Relaxed structures: Pnna BiTaO4(010) on Pnma LaBO3(011)

2 cells of BiTaO4(010) on 1 of LaBO3(011), with [100] along [100]; the film is strained by +3.1% and −2.4% in the plane and +0.0% along its normal. The learned potential PET-MAD placed the film on the substrate, for up to three pairs of terminations. DFT then relaxed up to 6 Å on each side of the interface, with the rest of the substrate held and the rest of the film rigid, and the same atoms of each slab alone.

The interface (20 B, 16 Bi, 20 La, 124 O and 16 Ta atoms), relaxed in r2SCAN+rVV10:
196
Lattice="5.8061 0 0 0 9.6911 0 0 0 57.6" pbc="T T F"
O 0.727 4.837 6.815
O 2.171 9.682 6.815
La 1.467 2.445 6.989
La 1.441 7.288 6.989
O 5.331 1.282 7.553
O 3.381 3.667 7.585
O 3.382 6.127 7.552
O 5.33 8.512 7.584
B 5.327 0.061 8.172
B 0.54 4.844 8.16
B 3.384 4.907 8.174
B 2.359 9.689 8.159
O 2.374 1.191 8.862
O 0.569 3.669 8.897
O 0.53 6.037 8.863
O 2.335 8.514 8.896
O 5.257 0.079 9.57
O 3.453 4.925 9.57
La 4.335 2.51 9.661
La 4.377 7.358 9.66
La 1.395 0.188 11.095
La 1.51 5.034 11.096
O 2.369 2.578 11.233
O 0.535 7.423 11.233
O 5.233 3.931 11.787
O 3.476 8.776 11.787
O 5.295 1.551 11.867
O 3.414 6.396 11.867
B 5.318 2.768 12.508
B 3.391 7.614 12.508
B 2.415 2.611 12.606
B 0.488 7.457 12.606
O 2.392 3.829 13.247
O 0.511 8.674 13.247
O 2.33 1.448 13.327
O 0.573 6.294 13.327
O 5.295 2.801 13.884
O 3.414 7.647 13.884
La 4.394 0.348 14.009
La 4.315 5.194 14.009
La 1.412 2.878 15.446
La 1.491 7.724 15.446
O 0.511 0.425 15.571
O 2.392 5.271 15.571
O 3.476 1.778 16.128
O 5.233 6.623 16.128
O 5.295 4.243 16.209
O 3.414 9.089 16.209
B 3.391 0.615 16.849
B 5.318 5.461 16.849
B 0.488 0.458 16.947
B 2.415 5.304 16.947
O 0.511 1.676 17.588
O 2.392 6.521 17.588
O 2.33 4.141 17.668
O 0.573 8.987 17.668
O 3.414 0.648 18.225
O 5.295 5.494 18.225
La 4.394 3.041 18.35
La 4.315 7.886 18.35
La 1.491 0.725 19.787
La 1.412 5.571 19.787
O 0.511 3.118 19.912
O 2.392 7.963 19.912
O 3.414 2.091 20.55
O 3.476 4.471 20.469
O 5.295 6.936 20.55
O 5.233 9.316 20.469
B 3.391 3.308 21.19
B 5.318 8.153 21.19
B 0.488 3.151 21.288
B 2.415 7.996 21.288
O 0.511 4.368 21.929
O 2.392 9.214 21.929
O 0.573 1.988 22.009
O 2.33 6.834 22.009
O 3.424 3.341 22.565
O 5.286 8.191 22.563
La 4.323 0.882 22.697
La 4.384 5.732 22.694
La 1.496 3.406 24.128
La 1.413 8.257 24.125
O 0.538 5.827 24.182
O 2.404 0.994 24.262
O 3.459 7.121 24.816
O 5.266 2.256 24.851
O 5.26 9.569 24.933
O 3.44 4.745 24.957
B 0.464 5.864 25.548
B 2.421 1.028 25.633
B 5.266 1.093 25.567
B 3.401 5.976 25.561
O 0.52 4.66 26.226
O 0.472 7.061 26.197
O 2.429 2.229 26.294
O 2.29 9.519 26.312
O 5.147 1.116 26.945
O 3.439 6.046 26.942
La 4.387 3.491 27.118
La 4.411 8.346 27.103
Bi 1.401 0.741 28.341
Bi 1.451 5.556 28.337
O 0.433 3.687 28.94
O 0.45 8.555 28.895
O 3.24 4.451 29.03
O 3.304 9.454 28.961
O 5.162 6.367 30.022
O 5.2 1.532 30.116
O 2.211 1.84 30.228
O 2.193 6.665 30.164
Ta 3.751 0.514 30.705
Ta 3.745 5.339 30.71
Ta 0.734 7.859 30.742
Ta 0.763 3.022 30.769
O 1.945 9.142 31.335
O 4.869 3.956 31.4
O 1.949 4.327 31.395
O 4.851 8.768 31.364
O 3.507 1.242 32.544
O 3.499 6.119 32.517
O 0.57 6.989 32.531
O 0.58 2.167 32.57
Bi 1.541 0.607 33.695
Bi 4.471 2.789 33.681
Bi 1.541 5.453 33.695
Bi 4.471 7.635 33.681
O 5.419 1.263 34.828
O 5.419 6.109 34.828
O 2.546 2.092 34.854
O 2.546 6.938 34.854
O 3.842 4.085 36
O 0.952 4.152 35.964
O 3.842 8.931 36
O 0.952 8.997 35.964
Ta 5.112 0.5 36.635
Ta 2.21 2.923 36.622
Ta 5.112 5.346 36.635
Ta 2.21 7.768 36.622
O 0.936 1.665 37.26
O 3.852 1.726 37.295
O 0.936 6.51 37.26
O 3.852 6.571 37.295
O 2.516 3.686 38.431
O 5.448 4.515 38.404
O 2.516 8.531 38.431
O 5.448 9.361 38.404
Bi 1.564 0.369 39.574
Bi 4.444 3.028 39.562
Bi 1.564 5.215 39.574
Bi 4.444 7.873 39.562
O 0.564 3.725 40.73
O 3.497 4.559 40.705
O 0.564 8.57 40.73
O 3.497 9.404 40.705
O 2.156 1.667 41.843
O 2.156 6.513 41.843
O 5.069 1.734 41.879
O 5.069 6.58 41.879
Ta 3.8 0.471 42.516
Ta 0.897 2.896 42.498
Ta 3.8 5.317 42.516
Ta 0.897 7.741 42.498
O 2.167 4.157 43.135
O 2.167 9.002 43.135
O 5.058 4.09 43.173
O 5.058 8.935 43.173
O 3.47 1.3 44.286
O 0.592 2.136 44.31
O 3.47 6.146 44.286
O 0.592 6.982 44.31
Bi 4.471 2.789 45.441
Bi 4.471 7.635 45.441
Bi 1.541 0.607 45.455
Bi 1.541 5.453 45.455
O 5.416 1.229 46.539
O 5.416 6.074 46.539
O 2.548 2.063 46.657
O 2.548 6.908 46.657
O 0.933 4.142 47.684
O 3.78 4.125 47.716
O 0.933 8.988 47.684
O 3.78 8.97 47.716
Ta 5.183 0.363 48.341
Ta 5.183 5.208 48.341
Ta 2.161 2.89 48.428
Ta 2.161 7.736 48.428
O 0.857 1.686 48.97
O 3.934 1.75 49.007
O 0.857 6.532 48.97
O 3.934 6.595 49.007
O 5.317 4.389 50.089
O 5.317 9.234 50.089
O 2.559 3.54 50.218
O 2.559 8.386 50.218
Bi 4.362 2.743 50.818
Bi 4.362 7.589 50.818

The strained slab of Pnna BiTaO4(010) alone (16 Bi, 64 O and 16 Ta atoms), relaxed in r2SCAN+rVV10:
96
Lattice="5.8061 0 0 0 9.6911 0 0 0 35.84" pbc="T T F"
Bi 1.547 0.692 6.727
Bi 1.547 5.538 6.727
O 3.39 4.727 7.256
O 3.39 9.572 7.256
O 0.648 3.829 7.386
O 0.648 8.674 7.386
O 5.21 1.64 8.468
O 2.093 1.688 8.503
O 2.093 6.534 8.503
O 5.21 6.486 8.468
Ta 3.832 0.518 9.03
Ta 3.832 5.364 9.03
Ta 0.801 3.052 9.157
Ta 0.801 7.897 9.156
O 5.016 4.059 9.786
O 2.186 4.155 9.758
O 5.016 8.904 9.786
O 2.186 9.001 9.758
O 3.47 1.345 10.812
O 3.47 6.191 10.812
O 0.587 2.173 10.947
O 0.587 7.019 10.947
Bi 1.54 0.612 12.047
Bi 4.47 2.795 12.033
Bi 1.54 5.458 12.047
Bi 4.47 7.64 12.033
O 5.419 1.268 13.18
O 2.545 2.098 13.206
O 5.419 6.114 13.18
O 2.545 6.943 13.206
O 0.951 4.157 14.315
O 0.951 9.003 14.315
O 3.841 4.091 14.352
O 3.841 8.936 14.352
Ta 5.112 0.505 14.987
Ta 2.209 2.928 14.974
Ta 5.112 5.351 14.987
Ta 2.209 7.773 14.974
O 0.936 1.67 15.612
O 3.852 1.731 15.647
O 0.936 6.516 15.612
O 3.852 6.576 15.647
O 2.515 3.691 16.782
O 5.448 4.52 16.756
O 2.515 8.537 16.782
O 5.448 9.366 16.756
Bi 1.564 0.374 17.926
Bi 4.444 3.033 17.914
Bi 1.564 5.22 17.926
Bi 4.444 7.879 17.914
O 0.563 3.73 19.082
O 3.496 4.564 19.057
O 0.563 8.576 19.082
O 3.496 9.41 19.057
O 2.155 1.673 20.195
O 5.069 1.739 20.23
O 2.155 6.518 20.195
O 5.069 6.585 20.23
Ta 3.8 0.476 20.868
Ta 0.896 2.901 20.85
Ta 3.8 5.322 20.868
Ta 0.896 7.747 20.85
O 5.057 4.095 21.525
O 2.166 4.162 21.487
O 5.057 8.941 21.525
O 2.166 9.008 21.487
O 3.469 1.305 22.638
O 3.469 6.151 22.638
O 0.591 2.142 22.662
O 0.591 6.987 22.662
Bi 1.54 0.612 23.807
Bi 4.47 2.795 23.793
Bi 1.54 5.458 23.807
Bi 4.47 7.64 23.793
O 5.416 1.234 24.891
O 5.416 6.08 24.891
O 2.547 2.068 25.009
O 2.547 6.914 25.009
O 0.932 4.147 26.036
O 0.932 8.993 26.036
O 3.779 4.13 26.067
O 3.779 8.976 26.067
Ta 5.182 0.368 26.693
Ta 5.182 5.214 26.693
Ta 2.16 2.896 26.78
Ta 2.16 7.741 26.78
O 0.856 1.692 27.322
O 0.856 6.537 27.322
O 3.933 1.755 27.359
O 3.933 6.601 27.359
O 5.317 4.394 28.44
O 5.317 9.24 28.44
O 2.558 3.546 28.57
O 2.558 8.391 28.57
Bi 4.362 2.748 29.17
Bi 4.362 7.594 29.17
